Relaxed structures from a DFT study of gaseous SnCl2(OH)2; name: dichlorodihydroxotin

They can include metastable forms and fragments. An ion may have rearranged or come apart. Learned potentials proposed many of the starting structures.

The neutral form of SnCl2(OH)2 (2 Cl, 2 H, 2 O and 1 Sn atoms, singlet), relaxed in ωB97X-D3(BJ):
7
pbc="F F F"
Sn 0.109 0.114 0.097
Cl -0.537 2.117 0.999
Cl 2.315 -0.258 0.584
O -1.024 -1.265 0.83
H -1.526 -0.969 1.595
O -0.089 0.102 -1.821
H 0.753 0.158 -2.284

The cation of SnCl2(OH)2 (2 Cl, 2 H, 2 O and 1 Sn atoms, charge +1, doublet), relaxed in ωB97X-D3(BJ):
7
pbc="F F F"
Sn 0.466 0.492 0.419
Cl -0.445 2.343 1.242
Cl 2.597 -0.074 0.693
O -0.699 -1.145 0.462
H -1.663 -1.004 0.436
O -0.321 0.068 -1.381
H 0.065 -0.681 -1.87

The anion of SnCl2(OH)2 (2 Cl, 2 H, 2 O and 1 Sn atoms, charge -1, doublet), relaxed in ωB97X-D3(BJ):
7
pbc="F F F"
Sn 0.386 0.402 0.318
Cl -1.374 2.092 0.922
Cl 2.512 -0.905 0.008
O -0.667 -1.11 1.083
H -1.513 -0.742 1.357
O -0.011 0.403 -1.636
H 0.666 -0.14 -2.053
